Relaxed structures from a DFT study of the reaction O-SiMe3* + Al2Me6 → O-Al2Me5* + SiMe4 (inhibitor's displacement; following O-H* + SiMe3(NMe2) → O-SiMe3* + HNMe2; the grafted Si is bonded to one O of the surface) on α-cristobalite SiO2(101) with 4.9 single silanols per nm²

They can include metastable forms and reference structures, such as a clean host or a free molecule. Learned potentials proposed many of the starting structures, and made any amorphous part.

A slab (Al2C9H42O64Si33), relaxed in r2SCAN+rVV10 with the first 40 atoms held:
150
Lattice="12.8567 0 0 -2.0524 12.6918 0 0 0 27.5" pbc="T T F"
H 7.08 2.814 6
H 3.353 5.987 6
H -0.375 9.16 6
H 8.755 12.333 6
H 1.73 0.184 6.474
H 10.859 3.357 6.474
H 7.132 6.53 6.474
H 3.405 9.703 6.474
O 5.86 1.102 7.332
O 2.133 4.275 7.332
O 11.262 7.448 7.332
O 7.535 10.621 7.332
Si 6.589 2.542 7.355
Si 2.862 5.715 7.355
Si -0.866 8.888 7.355
Si 8.264 12.061 7.355
Si 2.254 0.294 7.843
O 9.266 0.518 7.774
Si 11.383 3.467 7.843
O 5.539 3.691 7.774
Si 7.656 6.64 7.843
O 1.812 6.864 7.774
Si 3.929 9.813 7.843
O 10.942 10.037 7.774
O 0 2.816 7.898
O 9.129 5.989 7.898
O 5.402 9.162 7.898
O 1.675 12.335 7.898
Si 5.232 0.017 8.345
O 2.383 1.84 8.29
Si 1.505 3.19 8.345
O 11.512 5.013 8.29
Si 10.634 6.363 8.345
O 7.785 8.186 8.29
Si 6.907 9.536 8.345
O 4.058 11.358 8.29
O 7.806 2.577 8.414
O 4.078 5.75 8.414
O 0.351 8.923 8.414
O 9.48 12.096 8.414
Si 5.381 4.895 8.849
Si 10.774 11.237 8.849
Si 9.105 1.719 8.851
O 10.409 2.673 8.865
O 6.682 5.85 8.863
Si 1.65 8.065 8.853
O 2.953 9.02 8.864
O -0.774 12.187 8.867
O 5.234 0.621 9.845
O 1.534 3.796 9.843
O 10.679 7.019 9.815
O 6.951 10.184 9.818
O 8.907 1.151 10.349
O 1.457 7.486 10.349
O 10.517 10.666 10.337
O 5.208 4.333 10.351
O 9.267 5.303 11.189
O 5.48 8.524 11.211
Si 4.615 0.394 11.322
O 0.134 2.095 11.283
Si 0.899 3.524 11.3
Si 10.021 6.736 11.253
Si 6.287 9.928 11.258
O 1.754 11.684 11.34
O -0.138 4.717 11.644
O 8.971 7.904 11.609
O 5.283 11.142 11.597
O 3.636 1.629 11.677
Si 9.414 1.346 11.873
Si 5.711 4.563 11.873
Si 1.948 7.676 11.882
Si 11.053 10.797 11.855
O -0.333 10.152 11.956
O 10.88 0.707 12.075
O 7.179 3.936 12.11
O 3.43 7.075 12.095
O 5.836 6.129 12.249
O 9.552 2.909 12.264
Si 8.73 4.295 12.342
Si 4.965 7.486 12.349
O 2.044 9.232 12.297
O -1.67 12.346 12.31
O 5.802 0.397 12.42
Si 12.424 1.046 12.384
O 2.05 3.549 12.435
O 11.185 6.747 12.376
O 7.448 9.909 12.381
Si 1.167 10.592 12.383
O 8.373 0.59 12.847
Si 3.421 2.772 12.809
O 4.666 3.805 12.836
Si -0.362 5.876 12.754
O 0.924 6.853 12.829
Si 8.748 9.028 12.759
O 10.045 9.993 12.834
Si 5.081 12.242 12.771
O 8.944 5.015 13.794
O 5.138 8.191 13.811
O 12.571 1.709 13.868
O 1.225 11.207 13.86
H 9.843 4.964 14.151
O -0.736 5.201 14.191
H 8.676 7.366 14.246
H 6.037 8.208 14.167
O 8.402 8.288 14.167
H 4.769 10.556 14.198
O 4.942 11.505 14.207
O 3.203 2.149 14.287
H 0.499 1.467 14.374
H -0.297 4.375 14.417
H -0.927 9.131 14.737
H 7.433 11.426 14.745
H 9.113 11.942 14.718
H 4.006 1.925 14.779
H 10.291 1.875 15.004
H 8.788 2.657 14.965
H 6.081 2.668 15.113
H 0.635 8.378 15.081
H 6.011 0.892 15.177
H -1.381 12.081 15.309
C -0.06 9.157 15.404
Si 0.742 10.838 15.408
C 8.285 11.674 15.381
C 9.515 2.259 15.682
H 2.003 0.448 15.832
C 6.13 1.797 15.777
H 8.586 10.756 15.899
C -0.482 12.141 15.928
H 9.964 3.107 16.206
H 2.965 10.08 16.166
H -0.409 8.893 16.406
H 2.786 11.821 16.39
H 5.284 1.866 16.474
C 2.266 10.864 16.472
Al 9.959 0.421 16.643
Al 7.786 1.842 16.846
H 5.54 11.871 16.843
H -0.799 12.007 16.965
H 12.171 1.337 17.541
H 2.021 10.698 17.524
C 6.034 12.559 17.532
H 7.797 4.17 17.895
C 11.281 0.899 18.005
H 6.72 11.966 18.152
H 7.342 0.17 18.282
C 7.859 3.152 18.295
H 11.626 0.021 18.562
H 10.917 1.624 18.738
H 8.777 3.098 18.886
H 7.02 3.044 18.991

A slab (Al2C9H42O64Si33), relaxed in r2SCAN+rVV10 with the first 40 atoms held:
150
Lattice="12.8567 0 0 -2.0524 12.6918 0 0 0 27.5" pbc="T T F"
H 7.08 2.814 6
H 3.353 5.987 6
H -0.375 9.16 6
H 8.755 12.333 6
H 1.73 0.184 6.474
H 10.859 3.357 6.474
H 7.132 6.53 6.474
H 3.405 9.703 6.474
O 5.86 1.102 7.332
O 2.133 4.275 7.332
O 11.262 7.448 7.332
O 7.535 10.621 7.332
Si 6.589 2.542 7.355
Si 2.862 5.715 7.355
Si -0.866 8.888 7.355
Si 8.264 12.061 7.355
Si 2.254 0.294 7.843
O 9.266 0.518 7.774
Si 11.383 3.467 7.843
O 5.539 3.691 7.774
Si 7.656 6.64 7.843
O 1.812 6.864 7.774
Si 3.929 9.813 7.843
O 10.942 10.037 7.774
O 0 2.816 7.898
O 9.129 5.989 7.898
O 5.402 9.162 7.898
O 1.675 12.335 7.898
Si 5.232 0.017 8.345
O 2.383 1.84 8.29
Si 1.505 3.19 8.345
O 11.512 5.013 8.29
Si 10.634 6.363 8.345
O 7.785 8.186 8.29
Si 6.907 9.536 8.345
O 4.058 11.358 8.29
O 7.806 2.577 8.414
O 4.078 5.75 8.414
O 0.351 8.923 8.414
O 9.48 12.096 8.414
Si 1.652 8.066 8.849
Si 10.775 11.236 8.848
Si 9.108 1.722 8.85
O 10.409 2.677 8.865
Si 5.375 4.894 8.851
O 6.682 5.843 8.865
O 2.953 9.023 8.863
O -0.776 12.189 8.866
O 5.26 0.627 9.842
O 1.504 3.816 9.835
O 10.673 6.989 9.831
O 6.952 10.182 9.82
O 5.153 4.334 10.349
O 1.477 7.485 10.343
O 10.535 10.64 10.328
O 8.933 1.161 10.355
O 9.24 5.309 11.247
O 5.533 8.471 11.207
Si 4.612 0.39 11.3
O 0.124 2.143 11.316
Si 0.885 3.575 11.305
Si 10.032 6.724 11.283
Si 6.29 9.901 11.256
O 1.72 11.7 11.281
O 3.638 1.627 11.648
O 8.994 7.916 11.621
O 5.247 11.085 11.594
O -0.137 4.769 11.678
Si 11.066 10.809 11.845
Si 9.418 1.336 11.889
Si 5.687 4.517 11.866
Si 1.976 7.71 11.867
O 7.154 3.862 12.005
O -0.327 10.149 11.988
O 10.888 0.716 12.126
O 3.447 7.088 12.097
O 2.091 9.276 12.242
O -1.644 12.369 12.233
O 9.518 2.891 12.333
O 5.831 6.075 12.276
O 5.774 0.351 12.428
Si 12.442 1.058 12.394
O 2.074 3.602 12.397
Si 8.674 4.27 12.351
O 11.186 6.738 12.411
Si 4.992 7.453 12.354
O 7.448 9.919 12.385
Si 1.183 10.61 12.352
O 8.367 0.534 12.815
Si 3.394 2.759 12.78
Si -0.319 5.928 12.805
O 0.931 6.949 12.827
Si 8.762 9.049 12.754
O 10.034 10.044 12.831
Si 5.065 12.202 12.754
O 4.67 3.749 12.857
O 8.833 5.023 13.788
O 5.183 8.177 13.807
O 1.287 11.249 13.821
O -0.254 1.63 13.909
H 0.642 1.819 14.217
O 3.044 2.085 14.218
H 6.082 8.167 14.164
O 8.423 8.338 14.18
H 4.839 10.514 14.192
O 4.963 11.471 14.203
O -0.408 5.333 14.303
H 8.766 7.445 14.306
H 9.097 4.486 14.548
H 11.792 4.66 14.508
H 3.642 1.413 14.558
H 10.508 2.987 14.87
H 10.692 0.208 14.951
H 7.693 2.188 14.979
H 7.147 12.1 14.98
H 1.407 8.367 15.123
H -1.256 9.834 15.069
H 6.291 1.172 15.235
H -1.341 11.58 15.312
Si 1.006 10.798 15.401
H 2.914 9.213 15.475
C -0.835 10.666 15.639
C 7.128 1.654 15.749
C 1.849 9.171 15.717
C 7.919 12.476 15.665
C 10.358 3.138 15.943
H 9.357 3.541 16.13
H 8.387 11.598 16.116
H 2.772 12.337 16.192
H 11.087 3.867 16.31
H 3.217 0.385 16.395
H 6.697 2.411 16.412
C 1.731 12.144 16.463
Al 8.218 0.339 16.726
H -1.086 10.51 16.691
H 1.762 8.888 16.769
H 0.186 0.797 16.92
Al 10.559 1.404 16.875
H 5.007 10.743 16.864
H 1.72 11.848 17.515
C 5.461 11.425 17.586
C 12.263 0.897 17.681
H 6.229 10.865 18.127
H 10.163 12.636 18.215
H 4.682 11.676 18.314
C 9.114 1.371 18.415
H -0.244 1.65 18.393
H 8.058 1.616 18.59
H 9.603 2.31 18.71
H 9.393 0.623 19.16

A slab (Al2C9H42O64Si33), relaxed in r2SCAN+rVV10 with the first 40 atoms held:
150
Lattice="12.8567 0 0 -2.0524 12.6918 0 0 0 27.5" pbc="T T F"
H 7.08 2.814 6
H 3.353 5.987 6
H -0.375 9.16 6
H 8.755 12.333 6
H 1.73 0.184 6.474
H 10.859 3.357 6.474
H 7.132 6.53 6.474
H 3.405 9.703 6.474
O 5.86 1.102 7.332
O 2.133 4.275 7.332
O 11.262 7.448 7.332
O 7.535 10.621 7.332
Si 6.589 2.542 7.355
Si 2.862 5.715 7.355
Si -0.866 8.888 7.355
Si 8.264 12.061 7.355
Si 2.254 0.294 7.843
O 9.266 0.518 7.774
Si 11.383 3.467 7.843
O 5.539 3.691 7.774
Si 7.656 6.64 7.843
O 1.812 6.864 7.774
Si 3.929 9.813 7.843
O 10.942 10.037 7.774
O 0 2.816 7.898
O 9.129 5.989 7.898
O 5.402 9.162 7.898
O 1.675 12.335 7.898
Si 5.232 0.017 8.345
O 2.383 1.84 8.29
Si 1.505 3.19 8.345
O 11.512 5.013 8.29
Si 10.634 6.363 8.345
O 7.785 8.186 8.29
Si 6.907 9.536 8.345
O 4.058 11.358 8.29
O 7.806 2.577 8.414
O 4.078 5.75 8.414
O 0.351 8.923 8.414
O 9.48 12.096 8.414
Si 5.373 4.892 8.849
Si 10.775 11.237 8.847
Si 9.109 1.721 8.851
O 10.408 2.679 8.864
O 6.682 5.84 8.866
Si 1.652 8.066 8.853
O 2.954 9.022 8.864
O -0.774 12.187 8.866
O 5.27 0.623 9.841
O 1.522 3.839 9.821
O 10.675 6.979 9.836
O 6.938 10.176 9.825
O 5.13 4.322 10.34
O 10.53 10.653 10.33
O 8.945 1.153 10.355
O 1.473 7.504 10.356
O 0.172 2.107 11.244
O 5.563 8.456 11.241
Si 4.649 0.367 11.306
Si 0.898 3.556 11.278
O 9.257 5.311 11.283
Si 10.05 6.722 11.297
Si 6.309 9.893 11.279
O 1.799 11.652 11.306
O 9.021 7.916 11.639
O 5.268 11.071 11.648
O 3.633 1.574 11.65
O -0.152 4.72 11.661
Si 11.084 10.81 11.839
Si 9.444 1.342 11.884
Si 5.674 4.486 11.854
Si 1.977 7.683 11.886
O -0.303 10.155 11.942
O 7.143 3.825 11.957
O 10.925 0.75 12.117
O 3.457 7.074 12.083
O 9.521 2.898 12.319
Si 8.648 4.258 12.343
O 5.826 6.038 12.278
O 2.074 9.235 12.329
O -1.624 12.364 12.254
O 5.819 0.372 12.423
Si 12.484 1.07 12.371
O 2.088 3.593 12.37
O 11.212 6.72 12.418
Si 5.002 7.426 12.366
O 7.484 9.92 12.388
Si 1.194 10.593 12.37
O 8.409 0.54 12.826
Si 3.388 2.722 12.763
Si -0.314 5.871 12.8
O 0.95 6.876 12.831
Si 8.792 9.052 12.771
O 10.079 10.028 12.835
Si 5.1 12.215 12.786
O 4.669 3.705 12.851
O -0.143 1.729 13.842
O 8.74 4.985 13.802
O 5.172 8.116 13.834
O 1.239 11.261 13.837
H 0.778 1.874 14.106
O 3.009 2.034 14.191
H 6.074 8.164 14.177
O 8.449 8.344 14.197
O -0.429 5.231 14.28
H 8.839 7.476 14.349
H 4.744 10.617 14.303
O 4.98 11.549 14.258
H 3.388 1.167 14.37
H 11.95 4.402 14.375
H 7.337 2.347 14.474
H 8.316 4.503 14.522
H 8.04 12.071 14.466
H 0.048 8.51 14.686
H 10.126 2.499 14.805
H -1.283 9.654 14.907
H 9.714 12.004 15.011
C -0.319 9.331 15.307
C 8.674 11.957 15.348
H 6.729 3.711 15.433
Si 0.909 10.723 15.388
C 7.076 2.672 15.485
H 2.953 9.345 15.556
H 8.514 10.941 15.727
H 6.175 2.104 15.751
H -0.665 12.59 15.778
C 10.323 2.536 15.879
H 11.404 2.372 15.988
C 2.512 10.157 16.141
H 10.231 3.582 16.206
H 3.236 10.973 16.195
H -0.493 8.928 16.309
C 0.198 12.177 16.307
H 5.8 12.441 16.368
H 2.975 0.29 16.459
Al 10.363 0.575 16.745
Al 8.449 2.314 16.85
C 8.306 0.245 17.23
H 2.355 9.779 17.155
H -0.147 11.867 17.296
H 7.488 0.574 17.886
H 6.715 12.158 17.851
H 12.498 0.87 18.127
H 8.592 4.403 18.342
C 11.451 0.656 18.369
C 8.426 3.335 18.518
H 9.395 12.395 18.906
H 7.458 3.256 19.023
H 11.13 1.423 19.079
H 9.185 3.012 19.235

A slab (Al2C9H42O64Si33), relaxed in r2SCAN+rVV10 with the first 40 atoms held:
150
Lattice="12.8567 0 0 -2.0524 12.6918 0 0 0 27.5" pbc="T T F"
H 7.08 2.814 6
H 3.353 5.987 6
H -0.375 9.16 6
H 8.755 12.333 6
H 1.73 0.184 6.474
H 10.859 3.357 6.474
H 7.132 6.53 6.474
H 3.405 9.703 6.474
O 5.86 1.102 7.332
O 2.133 4.275 7.332
O 11.262 7.448 7.332
O 7.535 10.621 7.332
Si 6.589 2.542 7.355
Si 2.862 5.715 7.355
Si -0.866 8.888 7.355
Si 8.264 12.061 7.355
Si 2.254 0.294 7.843
O 9.266 0.518 7.774
Si 11.383 3.467 7.843
O 5.539 3.691 7.774
Si 7.656 6.64 7.843
O 1.812 6.864 7.774
Si 3.929 9.813 7.843
O 10.942 10.037 7.774
O 0 2.816 7.898
O 9.129 5.989 7.898
O 5.402 9.162 7.898
O 1.675 12.335 7.898
Si 5.232 0.017 8.345
O 2.383 1.84 8.29
Si 1.505 3.19 8.345
O 11.512 5.013 8.29
Si 10.634 6.363 8.345
O 7.785 8.186 8.29
Si 6.907 9.536 8.345
O 4.058 11.358 8.29
O 7.806 2.577 8.414
O 4.078 5.75 8.414
O 0.351 8.923 8.414
O 9.48 12.096 8.414
Si 9.108 1.722 8.85
Si 1.652 8.066 8.849
Si 10.775 11.236 8.847
O 10.409 2.677 8.865
Si 5.375 4.894 8.851
O 6.682 5.843 8.865
O 2.953 9.023 8.863
O -0.776 12.189 8.866
O 5.261 0.628 9.841
O 1.505 3.817 9.834
O 10.672 6.988 9.831
O 6.951 10.183 9.819
O 5.155 4.334 10.35
O 1.478 7.485 10.343
O 10.536 10.638 10.326
O 8.935 1.158 10.354
O 5.54 8.47 11.21
Si 4.613 0.39 11.3
O 0.125 2.148 11.317
Si 0.887 3.58 11.305
O 9.241 5.314 11.257
Si 10.033 6.728 11.286
Si 6.293 9.902 11.258
O 1.724 11.7 11.28
O 3.638 1.626 11.648
O 8.999 7.923 11.624
O 5.246 11.083 11.598
O -0.133 4.773 11.678
Si 11.071 10.81 11.842
Si 9.422 1.335 11.886
Si 5.69 4.515 11.867
Si 1.98 7.71 11.866
O 7.157 3.861 12.006
O -0.323 10.148 11.983
O 10.892 0.715 12.122
O 3.452 7.089 12.094
O 2.096 9.276 12.239
O -1.637 12.371 12.223
O 9.522 2.889 12.329
O 5.832 6.073 12.278
Si 1.186 10.609 12.349
O 5.776 0.353 12.427
Si 12.447 1.057 12.39
O 2.078 3.604 12.396
Si 8.677 4.268 12.354
O 11.189 6.743 12.413
Si 4.996 7.453 12.355
O 7.452 9.926 12.386
O 8.371 0.533 12.811
Si 3.395 2.759 12.779
Si -0.317 5.932 12.807
O 0.935 6.951 12.828
Si 8.765 9.057 12.756
O 10.04 10.05 12.832
Si 5.066 12.204 12.755
O 4.673 3.745 12.857
O 8.841 5.012 13.795
O 5.185 8.176 13.808
O 1.289 11.247 13.819
O -0.247 1.623 13.907
H 0.65 1.818 14.212
O 3.042 2.085 14.217
H 6.084 8.168 14.166
O 8.423 8.35 14.183
H 4.841 10.522 14.2
O 4.963 11.479 14.207
O -0.406 5.337 14.304
H 8.784 7.467 14.324
H 11.775 4.687 14.519
H 3.633 1.406 14.555
H 9.07 4.464 14.558
H 10.745 0.187 14.921
H 10.513 2.98 14.868
H 7.186 12.105 14.937
H 7.764 2.147 14.97
H 1.456 8.357 15.12
H -1.213 9.779 15.062
H 6.328 1.202 15.292
H -1.337 11.518 15.336
H 2.959 9.222 15.444
Si 1.027 10.783 15.399
C -0.809 10.611 15.645
C 7.965 12.455 15.628
C 1.898 9.169 15.704
C 7.202 1.655 15.77
C 10.427 3.118 15.951
H 8.422 11.561 16.061
H 9.454 3.558 16.197
H 2.767 12.356 16.174
H 11.203 3.814 16.285
H 3.198 0.367 16.403
H 6.827 2.444 16.431
C 1.734 12.139 16.46
Al 8.283 0.317 16.725
H -1.051 10.431 16.696
Al 10.632 1.366 16.848
H 1.831 8.887 16.758
H 0.274 0.818 16.876
H 5.02 10.747 16.857
H 1.746 11.838 17.51
C 12.339 0.835 17.632
C 5.532 11.394 17.574
H 6.319 10.799 18.046
H 10.256 12.532 18.084
C 9.209 1.317 18.412
H -0.194 1.534 18.409
H 4.806 11.636 18.356
H 8.159 1.57 18.607
H 9.714 2.244 18.718
H 9.491 0.552 19.14

A slab (Al2C5H30O64Si32), relaxed in r2SCAN+rVV10 with the first 40 atoms held:
133
Lattice="12.8567 0 0 -2.0524 12.6918 0 0 0 27.5" pbc="T T F"
H 7.08 2.814 6
H 3.353 5.987 6
H -0.375 9.16 6
H 8.755 12.333 6
H 1.73 0.184 6.474
H 10.859 3.357 6.474
H 7.132 6.53 6.474
H 3.405 9.703 6.474
O 5.86 1.102 7.332
O 2.133 4.275 7.332
O 11.262 7.448 7.332
O 7.535 10.621 7.332
Si 6.589 2.542 7.355
Si 2.862 5.715 7.355
Si -0.866 8.888 7.355
Si 8.264 12.061 7.355
Si 2.254 0.294 7.843
O 9.266 0.518 7.774
Si 11.383 3.467 7.843
O 5.539 3.691 7.774
Si 7.656 6.64 7.843
O 1.812 6.864 7.774
Si 3.929 9.813 7.843
O 10.942 10.037 7.774
O 0 2.816 7.898
O 9.129 5.989 7.898
O 5.402 9.162 7.898
O 1.675 12.335 7.898
Si 5.232 0.017 8.345
O 2.383 1.84 8.29
Si 1.505 3.19 8.345
O 11.512 5.013 8.29
Si 10.634 6.363 8.345
O 7.785 8.186 8.29
Si 6.907 9.536 8.345
O 4.058 11.358 8.29
O 7.806 2.577 8.414
O 4.078 5.75 8.414
O 0.351 8.923 8.414
O 9.48 12.096 8.414
Si 9.107 1.72 8.852
O 10.408 2.675 8.865
Si 5.377 4.892 8.852
O 6.679 5.849 8.864
Si 1.649 8.063 8.851
O 2.952 9.019 8.863
Si 10.784 11.236 8.858
O -0.777 12.199 8.861
O 5.222 0.672 9.821
O 1.513 3.848 9.814
O 10.657 7.01 9.82
O 6.911 10.18 9.828
O 5.194 4.305 10.347
O 1.451 7.465 10.336
O 8.925 1.152 10.359
O 10.631 10.659 10.361
O 0.053 2.204 11.246
O 9.167 5.383 11.24
Si 4.527 0.451 11.258
Si 0.829 3.626 11.251
Si 9.969 6.792 11.257
O 5.441 8.551 11.264
Si 6.251 9.949 11.277
O 1.703 11.727 11.255
O 3.538 1.675 11.612
O -0.193 4.834 11.573
O 8.964 8.015 11.568
O 5.244 11.177 11.619
Si 9.41 1.394 11.887
Si 5.661 4.54 11.88
Si 1.923 7.705 11.867
Si 11.094 10.887 11.903
O 3.39 7.077 12.116
O 10.867 0.778 12.168
O 9.514 2.961 12.246
O 7.13 3.931 12.152
O 5.786 6.113 12.215
O 2.056 9.272 12.193
O -0.3 10.292 12.215
O -1.67 12.464 12.239
O 5.723 0.487 12.363
Si 12.422 1.151 12.386
O 1.993 3.674 12.37
Si 8.673 4.333 12.378
O 11.119 6.809 12.395
Si 4.929 7.472 12.37
O 7.413 9.977 12.402
Si 1.265 10.668 12.426
Si -0.411 5.947 12.735
Si 8.746 9.116 12.741
Si 5.004 12.354 12.687
O 8.339 0.618 12.839
Si 3.305 2.813 12.75
O 4.602 3.776 12.835
O 0.862 6.938 12.824
O 10.009 10.119 12.833
O -0.187 1.822 13.848
O 8.908 5.009 13.842
O 1.672 11.293 13.831
O 5.13 8.105 13.852
O -0.761 5.216 14.148
O 8.415 8.367 14.147
H 0.726 1.792 14.171
O 2.896 2.158 14.176
H 9.815 4.967 14.177
H 6.025 8.083 14.216
O 4.621 11.671 14.164
H -0.333 4.375 14.339
H 8.773 7.483 14.284
H 3.517 1.602 14.662
H 5.335 11.227 14.665
H 6.641 10.155 15.122
Al 2.872 11.511 15.071
H 5.226 1.397 15.466
H 3.984 9.271 15.66
C 4.856 0.532 16.03
H 5.383 7.025 16.24
C 3.248 9.91 16.166
C 6.595 10.479 16.17
H 6.357 11.549 16.227
H 2.386 9.269 16.361
H 3.882 0.792 16.458
H 7.642 10.416 16.493
H 5.532 0.46 16.89
C 5.593 7.41 17.24
H 3.578 10.263 17.157
Al 5.519 9.358 17.4
H 6.589 7.048 17.52
H 4.887 6.928 17.922
C 5.167 10.173 19.148
H 4.907 11.234 19.088
H 4.368 9.672 19.701
H 6.063 10.112 19.776

A slab (Al2C5H30O64Si32), relaxed in r2SCAN+rVV10 with the first 40 atoms held:
133
Lattice="12.8567 0 0 -2.0524 12.6918 0 0 0 27.5" pbc="T T F"
H 7.08 2.814 6
H 3.353 5.987 6
H -0.375 9.16 6
H 8.755 12.333 6
H 1.73 0.184 6.474
H 10.859 3.357 6.474
H 7.132 6.53 6.474
H 3.405 9.703 6.474
O 5.86 1.102 7.332
O 2.133 4.275 7.332
O 11.262 7.448 7.332
O 7.535 10.621 7.332
Si 6.589 2.542 7.355
Si 2.862 5.715 7.355
Si -0.866 8.888 7.355
Si 8.264 12.061 7.355
Si 2.254 0.294 7.843
O 9.266 0.518 7.774
Si 11.383 3.467 7.843
O 5.539 3.691 7.774
Si 7.656 6.64 7.843
O 1.812 6.864 7.774
Si 3.929 9.813 7.843
O 10.942 10.037 7.774
O 0 2.816 7.898
O 9.129 5.989 7.898
O 5.402 9.162 7.898
O 1.675 12.335 7.898
Si 5.232 0.017 8.345
O 2.383 1.84 8.29
Si 1.505 3.19 8.345
O 11.512 5.013 8.29
Si 10.634 6.363 8.345
O 7.785 8.186 8.29
Si 6.907 9.536 8.345
O 4.058 11.358 8.29
O 7.806 2.577 8.414
O 4.078 5.75 8.414
O 0.351 8.923 8.414
O 9.48 12.096 8.414
Si 1.644 8.063 8.848
Si 9.107 1.721 8.853
O 10.408 2.675 8.865
Si 5.376 4.893 8.854
O 6.68 5.848 8.865
O 2.953 9.014 8.865
Si 10.786 11.237 8.858
O -0.777 12.201 8.861
O 5.231 0.664 9.825
O 1.528 3.85 9.811
O 10.66 7.008 9.82
O 6.927 10.157 9.839
O 1.393 7.467 10.324
O 8.924 1.161 10.363
O 5.188 4.322 10.355
O 10.645 10.661 10.36
O 0.084 2.171 11.216
Si 0.849 3.598 11.245
O 9.201 5.351 11.234
O 1.762 11.668 11.25
Si 4.557 0.407 11.266
Si 9.992 6.768 11.263
O 5.456 8.519 11.267
Si 6.29 9.905 11.298
O 3.549 1.61 11.64
O -0.186 4.788 11.581
O 8.978 7.976 11.598
O 5.284 11.133 11.644
Si 1.917 7.657 11.842
Si 9.423 1.383 11.89
Si 5.66 4.521 11.892
Si -1.738 10.879 11.901
O 3.385 6.997 11.973
O 10.886 0.769 12.143
O 7.138 3.92 12.13
O 2.073 9.213 12.219
O -0.273 10.279 12.201
O 9.518 2.944 12.281
O 5.766 6.081 12.298
Si 4.893 7.441 12.34
O -1.642 12.454 12.253
O 5.757 0.448 12.368
Si 12.441 1.138 12.368
O 2.015 3.636 12.362
Si 8.679 4.321 12.375
O 11.152 6.78 12.389
O 7.446 9.917 12.425
Si 1.298 10.623 12.425
Si -0.394 5.902 12.741
Si 5.039 12.317 12.698
O 8.368 0.589 12.846
Si 3.316 2.766 12.758
O 4.621 3.719 12.84
O 0.892 6.88 12.828
Si 8.797 9.082 12.777
O 10.035 10.119 12.827
O -0.184 1.84 13.821
O 8.876 5.024 13.834
O 5.016 8.161 13.786
O 1.702 11.258 13.828
H 0.723 1.8 14.16
O 2.893 2.133 14.19
H 9.779 5.016 14.182
O -0.746 5.168 14.151
H 8.623 7.391 14.221
O 8.64 8.355 14.213
O 4.655 11.638 14.18
H -0.391 4.283 14.292
H 5.23 7.624 14.559
H 5.355 11.138 14.645
H 3.503 1.562 14.673
H 6.587 9.965 15.1
Al 2.896 11.499 15.067
H 5.241 1.389 15.422
H 3.902 9.247 15.575
H 6.231 6.738 15.9
C 4.898 0.528 16.008
H 4.484 6.661 16.211
C 3.265 9.904 16.179
C 6.564 10.191 16.175
H 6.274 11.234 16.352
H 3.943 0.788 16.476
H 2.389 9.325 16.476
H 7.616 10.132 16.474
C 5.442 7.009 16.614
H 5.611 0.466 16.839
H 3.743 10.265 17.099
Al 5.47 8.902 17.196
H 5.625 6.378 17.49
C 5.147 9.25 19.094
H 5.047 10.312 19.334
H 4.249 8.746 19.464
H 5.982 8.872 19.695
